Relaxed structures: P63mc KSnAs(10-10) on F-43m ZnTe(100)

2 cells of KSnAs(10-10) on 6 of ZnTe(100), with [1-210] along [01-1]; the film is strained by +4.5% and +1.7% in the plane and −1.6% along its normal. The learned potential PET-MAD placed the film on the substrate, for up to three pairs of terminations. DFT then relaxed up to 6 Å on each side of the interface, with the rest of the substrate held and the rest of the film rigid, and the same atoms of each slab alone.

The interface (28 As, 28 K, 28 Sn, 36 Te and 36 Zn atoms), relaxed in r2SCAN+rVV10:
156
Lattice="0 8.606 0 -12.909 -4.303 0 0 0 56" pbc="T T F"
Zn -8.609 0.006 7.326
Zn -0.003 0.005 7.326
Zn -4.306 4.308 7.326
Te -8.602 -2.429 7.37
Te -12.907 -1.864 7.374
Te -12.905 1.874 7.37
Te -4.299 1.874 7.37
Te -8.604 2.439 7.374
Te -4.301 6.742 7.374
Zn -10.754 -2.151 8.963
Zn -6.452 -2.149 8.965
Zn -10.755 2.154 8.965
Zn -6.45 2.152 8.963
Zn -2.15 2.154 8.965
Zn -2.147 6.455 8.963
Te -10.744 0 10.5
Te -6.468 0.001 10.501
Te -2.138 0 10.5
Te -10.771 4.304 10.501
Te -6.441 4.303 10.5
Te -2.165 4.304 10.501
Zn -8.606 0 12.025
Zn -4.303 0 12.025
Zn 0 0 12.025
Zn -8.606 4.303 12.025
Zn -4.303 4.303 12.025
Zn 0 4.303 12.025
Te -8.606 -2.151 13.547
Te -8.606 2.151 13.547
Te -4.303 2.152 13.547
Te 0 2.151 13.547
Te -4.303 6.455 13.547
Te 0 6.455 13.547
Zn -10.758 -2.152 15.068
Zn -6.455 -2.151 15.068
Zn -10.758 2.151 15.068
Zn -6.455 2.151 15.068
Zn -2.151 2.151 15.068
Zn -2.151 6.455 15.068
Te -10.758 0 16.589
Te -6.455 0 16.589
Te -2.151 0 16.589
Te -10.758 4.303 16.589
Te -6.455 4.303 16.589
Te -2.151 4.303 16.589
Zn -8.606 0 18.111
Zn -4.303 0 18.111
Zn 0 0 18.111
Zn -8.606 4.303 18.111
Zn -4.303 4.303 18.111
Zn 0 4.303 18.111
Te -8.553 -2.163 19.647
Te -12.809 -2.148 19.608
Te -12.81 2.147 19.608
Te -8.553 2.163 19.647
Te -4.37 2.138 19.66
Te -4.37 6.468 19.66
Zn -2.103 2.173 20.982
Zn -2.104 6.433 20.982
Zn -10.665 -2.236 21.213
Zn -10.666 2.231 21.212
Zn -6.513 2.22 21.348
Zn -6.513 6.386 21.348
Te -1.801 -0.001 22.534
Te -2.486 4.302 22.498
Te -10.514 -0.002 22.694
Zn -4.245 0.003 22.84
Te -10.749 4.3 22.837
Te -6.69 0 22.9
Te -6.341 4.303 22.964
Zn -0.034 4.297 23.193
Zn -8.522 4.296 24.444
Sn -1.534 4.294 25.424
Sn -1.236 -0.007 25.525
K -11.145 -2.096 25.64
K -11.144 2.077 25.641
As -2.913 2.091 26.057
As -2.91 6.498 26.058
K -5.539 -0.01 26.468
K -5.424 4.294 26.588
As -9.005 -0.012 26.835
As -9.035 4.292 26.813
Sn -7.861 -2.084 28.114
Sn -7.86 2.06 28.114
Sn -1.452 2.162 28.386
Sn -1.451 6.434 28.388
K -11.344 -0.012 29.248
K -11.385 4.292 29.214
As -2.823 -0.004 29.37
As -2.852 4.299 29.385
As -9.222 -2.165 30.478
As -9.222 2.138 30.478
K -5.088 2.153 30.471
K -5.088 6.456 30.471
Sn -7.918 -0.001 31.621
Sn -7.918 4.301 31.621
Sn -1.465 -0.004 31.706
Sn -1.465 4.299 31.706
As -2.769 2.136 32.849
As -2.769 6.439 32.849
K -11.54 -2.15 32.854
K -11.54 2.154 32.854
As -9.222 -0.013 33.99
K -5.088 0.002 33.983
As -9.222 4.29 33.99
K -5.088 4.304 33.983
Sn -7.918 -2.153 35.133
Sn -7.918 2.15 35.133
Sn -1.465 2.147 35.218
Sn -1.465 6.45 35.218
K -11.54 0.002 36.366
As -2.769 -0.015 36.361
K -11.54 4.305 36.366
As -2.769 4.288 36.361
As -9.222 -2.165 37.502
As -9.222 2.138 37.502
K -5.088 2.153 37.495
K -5.088 6.456 37.495
Sn -7.918 -0.001 38.645
Sn -7.918 4.301 38.645
Sn -1.465 -0.004 38.729
Sn -1.465 4.299 38.729
K -11.54 -2.15 39.878
As -2.769 2.136 39.873
K -11.54 2.154 39.878
As -2.769 6.439 39.873
As -9.222 -0.013 41.014
K -5.088 0.002 41.007
As -9.222 4.29 41.014
K -5.088 4.304 41.007
Sn -7.918 -2.153 42.157
Sn -1.465 2.147 42.241
Sn -7.918 2.15 42.157
Sn -1.465 6.45 42.241
K -11.54 0.002 43.389
As -2.769 -0.015 43.385
K -11.54 4.305 43.389
As -2.769 4.288 43.385
As -9.238 -2.147 44.508
As -9.238 2.155 44.508
K -4.911 2.14 44.688
K -4.911 6.443 44.688
Sn -7.879 0.006 45.601
Sn -7.879 4.309 45.601
Sn -1.429 -0.012 45.742
Sn -1.429 4.291 45.742
As -2.467 2.139 47.018
As -2.467 6.442 47.018
K -11.798 -2.177 47.244
K -11.798 2.126 47.244
As -9.216 -0.038 48.006
As -9.216 4.265 48.006
Sn -7.594 -2.193 48.267
K -4.507 -0.012 48.281
Sn -7.594 2.11 48.267
K -4.507 4.291 48.281

The strained slab of P63mc KSnAs(10-10) alone (28 As, 28 K and 28 Sn atoms), relaxed in r2SCAN+rVV10:
84
Lattice="0 8.606 0 -12.909 -4.303 0 0 0 35.84" pbc="T T F"
Sn -1.02 -0.023 6.497
Sn -1.02 4.278 6.498
K -10.828 -2.171 6.564
K -10.836 2.132 6.574
As -2.645 2.127 6.856
As -2.644 6.43 6.856
K -5.175 -0.023 7.647
K -5.179 4.281 7.64
As -8.766 -0.02 7.789
As -8.766 4.283 7.789
Sn -7.764 -2.172 9.094
Sn -7.764 2.131 9.094
Sn -1.273 2.138 9.27
Sn -1.273 6.441 9.271
K -11.21 -0.018 10.149
K -11.21 4.287 10.149
As -2.682 -0.008 10.341
As -2.682 4.295 10.34
As -9.093 -2.168 11.471
As -9.093 2.135 11.471
K -4.959 2.15 11.464
K -4.959 6.453 11.464
Sn -7.789 -0.005 12.614
Sn -7.789 4.298 12.614
Sn -1.336 -0.007 12.699
Sn -1.336 4.296 12.699
K -11.412 -2.153 13.847
As -2.64 2.133 13.842
K -11.412 2.15 13.847
As -2.64 6.436 13.842
As -9.093 -0.017 14.983
K -4.959 -0.002 14.976
As -9.093 4.286 14.983
K -4.959 4.301 14.976
Sn -7.789 -2.156 16.126
Sn -7.789 2.147 16.126
Sn -1.336 2.144 16.21
Sn -1.336 6.447 16.21
K -11.412 -0.001 17.359
As -2.64 -0.018 17.354
K -11.412 4.302 17.359
As -2.64 4.284 17.354
As -9.093 -2.168 18.494
As -9.093 2.135 18.494
K -4.959 2.15 18.488
K -4.959 6.453 18.488
Sn -7.789 -0.005 19.638
Sn -7.789 4.298 19.638
Sn -1.336 -0.007 19.722
Sn -1.336 4.296 19.722
K -11.412 -2.153 20.87
As -2.64 2.133 20.866
K -11.412 2.15 20.87
As -2.64 6.436 20.866
As -9.093 -0.017 22.006
K -4.959 -0.002 22
As -9.093 4.286 22.006
K -4.959 4.301 22
Sn -7.789 -2.156 23.15
Sn -7.789 2.147 23.15
Sn -1.336 2.144 23.234
Sn -1.336 6.447 23.234
K -11.412 -0.001 24.382
As -2.64 -0.018 24.378
K -11.412 4.302 24.382
As -2.64 4.284 24.378
As -9.109 -2.151 25.501
As -9.109 2.152 25.501
K -4.782 2.137 25.681
K -4.782 6.44 25.681
Sn -7.75 0.003 26.594
Sn -7.75 4.306 26.594
Sn -1.301 -0.015 26.735
Sn -1.301 4.287 26.735
As -2.338 2.135 28.011
As -2.338 6.438 28.011
K -11.669 -2.181 28.237
K -11.669 2.122 28.237
As -9.087 -0.041 28.999
As -9.087 4.262 28.999
Sn -7.465 -2.196 29.26
K -4.378 -0.015 29.273
Sn -7.465 2.107 29.26
K -4.378 4.288 29.273

The interface (28 As, 28 K, 28 Sn, 36 Te and 36 Zn atoms), relaxed in r2SCAN+rVV10:
156
Lattice="0 8.606 0 -12.909 -4.303 0 0 0 57.6" pbc="T T F"
Te -8.601 -2.168 7.128
Te -12.903 2.135 7.128
Te -4.298 2.135 7.128
Zn -10.175 -2.145 9.055
Zn -7.03 -2.142 9.059
Zn -11.333 2.161 9.059
Zn -5.872 2.158 9.055
Zn -2.727 2.161 9.059
Zn -1.569 6.461 9.055
Te -10.756 0.004 10.448
Te -2.15 0.004 10.448
Te -6.453 4.307 10.448
Te -6.455 0.009 10.45
Te -10.758 4.312 10.45
Te -2.152 4.312 10.45
Zn -8.606 0.021 11.989
Zn -4.302 -0.022 11.986
Zn 0 0.021 11.989
Zn -8.605 4.281 11.986
Zn -4.303 4.324 11.989
Zn 0.001 4.281 11.986
Te -8.606 -2.151 13.5
Te -8.606 2.151 13.5
Te -4.303 2.152 13.5
Te 0 2.151 13.5
Te -4.303 6.455 13.5
Te 0 6.455 13.5
Zn -10.758 -2.152 15.022
Zn -6.455 -2.151 15.022
Zn -10.758 2.151 15.022
Zn -6.455 2.151 15.022
Zn -2.151 2.151 15.022
Zn -2.151 6.455 15.022
Te -10.758 0 16.543
Te -6.455 0 16.543
Te -2.151 0 16.543
Te -10.758 4.303 16.543
Te -6.455 4.303 16.543
Te -2.151 4.303 16.543
Zn -8.606 0 18.064
Zn -4.303 0 18.064
Zn 0 0 18.064
Zn -8.606 4.303 18.064
Zn -4.303 4.303 18.064
Zn 0 4.303 18.064
Te -8.606 -2.151 19.586
Te -8.606 2.151 19.586
Te -4.303 2.152 19.586
Te 0 2.151 19.586
Te -4.303 6.455 19.586
Te 0 6.455 19.586
Zn -10.743 -2.261 21.062
Zn -10.765 2.043 21.055
Zn -2.157 2.295 21.123
Zn -2.139 6.375 21.097
Zn -6.445 2.291 21.173
Zn -6.479 6.39 21.174
Te -2.311 0.014 22.449
Te -10.824 -0.111 22.579
Te -6.357 0.036 22.61
Te -10.679 4.182 22.596
Te -2.027 4.356 22.785
Te -6.63 4.339 22.889
Zn -0.071 0.407 23.515
Zn -8.607 0.465 23.692
Zn -4.258 -1.004 23.95
Zn -4.303 5.159 23.877
Zn -12.688 0.055 24.486
Zn -9.09 4.367 24.763
Te -0.322 1.949 25.485
Te -8.691 1.87 25.808
Te -4.244 6.233 26.307
Sn -11.387 1.247 26.575
Sn -10.748 -3.074 26.717
K -5.665 3.215 26.718
K -7.174 -0.889 27.687
As -11.784 3.434 28.101
As -11.384 -0.889 28.218
K -1.492 5.506 28.568
K -1.297 1.254 28.782
As -4.828 1.171 28.9
As -5.007 5.535 29.042
Sn -3.723 -0.907 30.193
Sn -3.744 3.306 30.173
Sn -10.12 3.36 30.272
Sn -9.997 -0.846 30.51
K -7.146 1.3 31.207
As -11.469 -3.041 31.333
K -7.297 5.493 31.342
As -11.523 1.252 31.367
As -5.048 -0.908 32.534
As -5.048 3.395 32.534
K -0.914 3.41 32.528
K -0.914 7.713 32.528
Sn -3.744 1.255 33.678
Sn -3.744 5.558 33.678
Sn -10.2 -3.05 33.762
Sn -10.2 1.253 33.762
As -11.504 -0.91 34.906
K -7.367 -0.893 34.91
As -11.504 3.393 34.906
K -7.367 3.41 34.91
As -5.048 1.243 36.046
K -0.914 1.258 36.04
As -5.048 5.546 36.046
K -0.914 5.561 36.04
Sn -3.744 -0.896 37.19
Sn -3.744 3.407 37.19
Sn -10.2 -0.899 37.274
Sn -10.2 3.404 37.274
As -11.504 -3.061 38.418
As -11.504 1.242 38.418
K -7.367 1.259 38.422
K -7.367 5.562 38.422
As -5.048 -0.908 39.558
As -5.048 3.395 39.558
K -0.914 3.41 39.551
K -0.914 7.713 39.551
Sn -3.744 1.255 40.702
Sn -3.744 5.558 40.702
Sn -10.2 -3.05 40.786
Sn -10.2 1.253 40.786
As -11.504 -0.91 41.929
K -7.367 -0.893 41.934
As -11.504 3.393 41.929
K -7.367 3.41 41.934
As -5.048 1.243 43.07
K -0.914 1.258 43.063
As -5.048 5.546 43.07
K -0.914 5.561 43.063
Sn -3.744 -0.896 44.214
Sn -3.744 3.407 44.214
Sn -10.2 -0.899 44.298
Sn -10.2 3.404 44.298
As -11.504 -3.061 45.441
As -11.504 1.242 45.441
K -7.367 1.259 45.446
K -7.367 5.562 45.446
As -5.064 -0.891 46.564
As -5.064 3.412 46.564
K -0.737 3.397 46.744
K -0.737 7.7 46.744
Sn -3.705 1.263 47.658
Sn -3.705 5.566 47.658
Sn -10.165 -3.058 47.799
Sn -10.165 1.245 47.799
As -11.202 -0.908 49.074
As -11.202 3.396 49.074
K -7.624 -0.921 49.3
K -7.624 3.382 49.3
As -5.042 1.219 50.062
As -5.042 5.522 50.062
Sn -3.42 -0.936 50.323
K -0.333 1.245 50.337
Sn -3.42 3.367 50.323
K -0.333 5.548 50.337
